Relaxed structures: P63/mmc Cd(0001) on Pm-3m NdHg(111)

13 cells of Cd(0001) on 4 of NdHg(111), with [52-70] along [10-1]; the film is strained by +0.0% and +0.0% in the plane and +0.1% along its normal. The learned potential PET-MAD placed the film on the substrate, for up to three pairs of terminations. DFT then relaxed up to 6 Å on each side of the interface, with the rest of the substrate held and the rest of the film rigid, and the same atoms of each slab alone.

The interface (Cd65Hg24Nd24), relaxed in r2SCAN+rVV10:
113
Lattice="10.7481 0 0 -5.3741 9.3081 0 0 0 40.32" pbc="T T F"
Hg -0.007 3.093 7.208
Hg 5.367 3.093 7.208
Hg -2.694 7.747 7.208
Hg 2.68 7.747 7.208
Nd 2.68 1.542 8.097
Nd 8.054 1.542 8.097
Nd -0.007 6.196 8.097
Nd 5.367 6.196 8.097
Hg 2.68 4.646 9.183
Hg 8.054 4.646 9.183
Hg -0.007 9.3 9.183
Hg 5.367 9.3 9.183
Nd -0.005 3.099 10.43
Nd 5.369 3.099 10.43
Nd -2.692 7.753 10.43
Nd 2.682 7.753 10.43
Hg 2.685 1.552 11.492
Hg 8.059 1.552 11.492
Hg -0.002 6.206 11.492
Hg 5.372 6.206 11.492
Nd 0 0 12.712
Nd 5.374 0 12.712
Nd -2.687 4.654 12.712
Nd 2.687 4.654 12.712
Hg 0 3.103 13.809
Hg 5.374 3.103 13.809
Hg -2.687 7.757 13.809
Hg 2.687 7.757 13.809
Nd 5.391 6.219 14.787
Nd 0.006 6.309 14.845
Nd 2.768 1.524 14.862
Nd 7.999 1.503 14.873
Hg 0.059 0.062 15.958
Hg 8.076 4.595 15.964
Hg 2.628 4.712 15.963
Hg 5.376 0.016 16.297
Nd 0.024 3.136 16.958
Nd 5.313 3.312 17.068
Nd -2.796 7.644 17.057
Nd 2.866 7.738 17.081
Hg 2.773 1.406 18.047
Hg 0.11 6.383 18.036
Hg 7.851 1.604 18.05
Hg 5.372 6.248 18.566
Nd -0.242 0.48 19.349
Nd 2.456 4.27 19.407
Nd -2.201 4.66 19.383
Nd 5.362 0.058 19.589
Cd 5.561 3.723 20.313
Cd -3.252 7.66 20.284
Cd 3.132 7.364 20.36
Cd 2.381 1.218 21.126
Cd 0.443 6.206 21.127
Cd 7.884 2.005 21.163
Cd -0.001 3.142 21.226
Cd 7.144 5.431 22.247
Cd 3.809 5.17 22.28
Cd 5.263 8.257 22.254
Cd 4.938 1.847 22.356
Cd -1.351 8.158 22.365
Cd 1.663 8.811 22.374
Cd 9.493 1.893 23.728
Cd 1.73 2.735 23.71
Cd -0.514 4.885 23.666
Cd 5.357 6.3 24.662
Cd 0.795 0.057 24.844
Cd 3.645 0.628 24.79
Cd 6.701 1.295 24.773
Cd 4.539 3.475 24.786
Cd 7.62 4.038 24.826
Cd 2.27 5.425 24.834
Cd -2.553 6.983 24.788
Cd 0.368 7.594 24.785
Cd 3.321 8.388 24.782
Cd 9.91 0.328 27.394
Cd 2.056 1.043 27.394
Cd 4.949 1.759 27.394
Cd 7.843 2.475 27.394
Cd -0.011 3.192 27.394
Cd 2.883 3.907 27.394
Cd 5.776 4.623 27.394
Cd -2.078 5.34 27.394
Cd 0.816 6.056 27.394
Cd 3.709 6.772 27.394
Cd -4.145 7.488 27.394
Cd -1.251 8.204 27.394
Cd 1.642 8.92 27.394
Cd 3.707 0.566 30.117
Cd 6.601 1.282 30.117
Cd 9.495 1.998 30.117
Cd 1.64 2.714 30.117
Cd 4.534 3.43 30.117
Cd 7.428 4.146 30.117
Cd -0.427 4.862 30.117
Cd 2.467 5.578 30.117
Cd 5.361 6.294 30.117
Cd -2.493 7.01 30.117
Cd 0.4 7.726 30.117
Cd 3.294 8.442 30.117
Cd -4.56 9.158 30.117
Cd 9.91 0.325 32.93
Cd 2.056 1.041 32.93
Cd 4.949 1.757 32.93
Cd 7.843 2.473 32.93
Cd -0.011 3.189 32.93
Cd 2.882 3.905 32.93
Cd 5.776 4.621 32.93
Cd -2.078 5.337 32.93
Cd 0.815 6.053 32.93
Cd 3.709 6.769 32.93
Cd -4.145 7.485 32.93
Cd -1.251 8.201 32.93
Cd 1.642 8.917 32.93

The strained slab of P63/mmc Cd(0001) alone (Cd65), relaxed in r2SCAN+rVV10:
65
Lattice="10.7481 0 0 -5.3741 9.3081 0 0 0 25.6" pbc="T T F"
Cd 9.928 0.379 7.408
Cd 2.074 1.095 7.408
Cd 4.967 1.812 7.408
Cd 7.861 2.528 7.408
Cd 0.007 3.244 7.408
Cd 2.9 3.96 7.408
Cd 5.794 4.676 7.408
Cd -2.06 5.392 7.408
Cd 0.833 6.108 7.408
Cd 3.727 6.824 7.408
Cd -4.127 7.54 7.408
Cd -1.233 8.256 7.408
Cd 1.66 8.972 7.408
Cd 3.701 0.591 10.146
Cd 6.595 1.307 10.146
Cd 9.489 2.023 10.146
Cd 1.634 2.739 10.146
Cd 4.528 3.455 10.146
Cd 7.422 4.171 10.146
Cd -0.433 4.887 10.146
Cd 2.461 5.603 10.146
Cd 5.355 6.319 10.146
Cd -2.5 7.035 10.146
Cd 0.394 7.751 10.146
Cd 3.288 8.467 10.146
Cd -4.567 9.183 10.146
Cd 9.92 0.371 12.794
Cd 2.066 1.087 12.794
Cd 4.96 1.803 12.794
Cd 7.853 2.519 12.794
Cd -0.001 3.235 12.794
Cd 2.893 3.951 12.794
Cd 5.786 4.667 12.794
Cd -2.068 5.383 12.794
Cd 0.826 6.099 12.794
Cd 3.719 6.815 12.794
Cd -4.135 7.531 12.794
Cd -1.241 8.247 12.794
Cd 1.652 8.963 12.794
Cd 3.717 0.609 15.517
Cd 6.611 1.325 15.517
Cd 9.505 2.041 15.517
Cd 1.65 2.757 15.517
Cd 4.544 3.474 15.517
Cd 7.438 4.189 15.517
Cd -0.417 4.905 15.517
Cd 2.477 5.622 15.517
Cd 5.371 6.337 15.517
Cd -2.483 7.053 15.517
Cd 0.41 7.769 15.517
Cd 3.304 8.486 15.517
Cd -4.551 9.202 15.517
Cd 9.92 0.369 18.33
Cd 2.066 1.085 18.33
Cd 4.959 1.801 18.33
Cd 7.853 2.517 18.33
Cd -0.001 3.233 18.33
Cd 2.892 3.949 18.33
Cd 5.786 4.665 18.33
Cd -2.068 5.381 18.33
Cd 0.825 6.097 18.33
Cd 3.719 6.813 18.33
Cd -4.135 7.529 18.33
Cd -1.241 8.245 18.33
Cd 1.652 8.961 18.33

The interface (Cd65Hg24Nd24), relaxed in r2SCAN+rVV10:
113
Lattice="10.7481 0 0 -5.3741 9.3081 0 0 0 40.32" pbc="T T F"
Nd 2.679 4.639 7.418
Nd 8.053 4.639 7.418
Nd -0.008 9.293 7.418
Nd 5.366 9.293 7.418
Hg -0.009 3.089 8.289
Hg 5.365 3.089 8.289
Hg -2.696 7.743 8.289
Hg 2.678 7.743 8.289
Nd 2.681 1.544 9.595
Nd 8.055 1.544 9.595
Nd -0.006 6.198 9.595
Nd 5.368 6.198 9.595
Hg 2.685 4.653 10.668
Hg 8.059 4.653 10.668
Hg -0.002 9.307 10.668
Hg 5.373 9.307 10.668
Nd -0.001 3.101 11.932
Nd 5.373 3.101 11.932
Nd -2.688 7.755 11.932
Nd 2.686 7.755 11.932
Hg 2.687 1.551 13.087
Hg 8.061 1.551 13.087
Hg 0 6.205 13.087
Hg 5.374 6.205 13.087
Nd 0 0 14.184
Nd 5.374 0 14.184
Nd -2.687 4.654 14.184
Nd 2.687 4.654 14.184
Hg 5.318 3.121 15.278
Hg -2.672 7.699 15.264
Hg 2.751 7.783 15.316
Hg 0 3.089 15.505
Nd 2.705 1.474 16.309
Nd 7.957 1.553 16.299
Nd 5.369 6.204 16.34
Nd 0.048 6.269 16.295
Hg 10.632 0.05 17.351
Hg 2.689 4.546 17.361
Hg -2.595 4.689 17.37
Hg 0.001 9.28 17.579
Nd 5.572 3.167 18.781
Nd 2.563 7.496 18.799
Nd -2.856 7.935 18.753
Nd 0 3.099 18.927
Hg 8.032 1.298 19.354
Hg 2.904 1.661 19.386
Hg -0.26 6.317 19.353
Hg 5.348 6.229 19.525
Cd 4.987 9.263 20.45
Cd 2.88 4.353 20.494
Cd -2.592 5.004 20.47
Cd 4.834 1.633 21.743
Cd -1.159 8.007 21.717
Cd 1.695 8.964 21.751
Cd 1.916 0.88 21.946
Cd 7.867 2.533 21.932
Cd 0.915 5.889 21.93
Cd 5.603 4.444 21.998
Cd 3.718 6.869 21.996
Cd -3.98 7.292 21.985
Cd 0.007 3.092 22.088
Cd 5.402 0.015 24.39
Cd 8.33 0.73 24.364
Cd 3.308 2.184 24.395
Cd -0.808 6.437 24.354
Cd 0.44 1.418 24.523
Cd 6.181 2.862 24.524
Cd -1.656 3.611 24.509
Cd 1.287 4.322 24.513
Cd 4.102 5.033 24.484
Cd 7.077 5.702 24.465
Cd 2.101 7.219 24.537
Cd 5.004 7.915 24.48
Cd -2.828 8.572 24.526
Cd 9.934 0.242 27.116
Cd 2.079 0.958 27.116
Cd 4.973 1.674 27.116
Cd 7.867 2.39 27.116
Cd 0.013 3.106 27.116
Cd 2.906 3.822 27.116
Cd 5.8 4.538 27.116
Cd -2.054 5.254 27.116
Cd 0.839 5.97 27.116
Cd 3.733 6.686 27.116
Cd -4.121 7.402 27.116
Cd -1.228 8.118 27.116
Cd 1.666 8.834 27.116
Cd 5.385 0.005 29.84
Cd 8.279 0.721 29.84
Cd 0.424 1.437 29.84
Cd 3.318 2.153 29.84
Cd 6.212 2.869 29.84
Cd -1.642 3.585 29.84
Cd 1.251 4.301 29.84
Cd 4.145 5.017 29.84
Cd 7.039 5.733 29.84
Cd -0.816 6.449 29.84
Cd 2.078 7.165 29.84
Cd 4.972 7.881 29.84
Cd -2.883 8.597 29.84
Cd 9.932 0.241 32.653
Cd 2.077 0.957 32.653
Cd 4.971 1.673 32.653
Cd 7.865 2.389 32.653
Cd 0.01 3.105 32.653
Cd 2.904 3.821 32.653
Cd 5.798 4.537 32.653
Cd -2.057 5.253 32.653
Cd 0.837 5.969 32.653
Cd 3.731 6.685 32.653
Cd -4.124 7.401 32.653
Cd -1.23 8.117 32.653
Cd 1.664 8.833 32.653
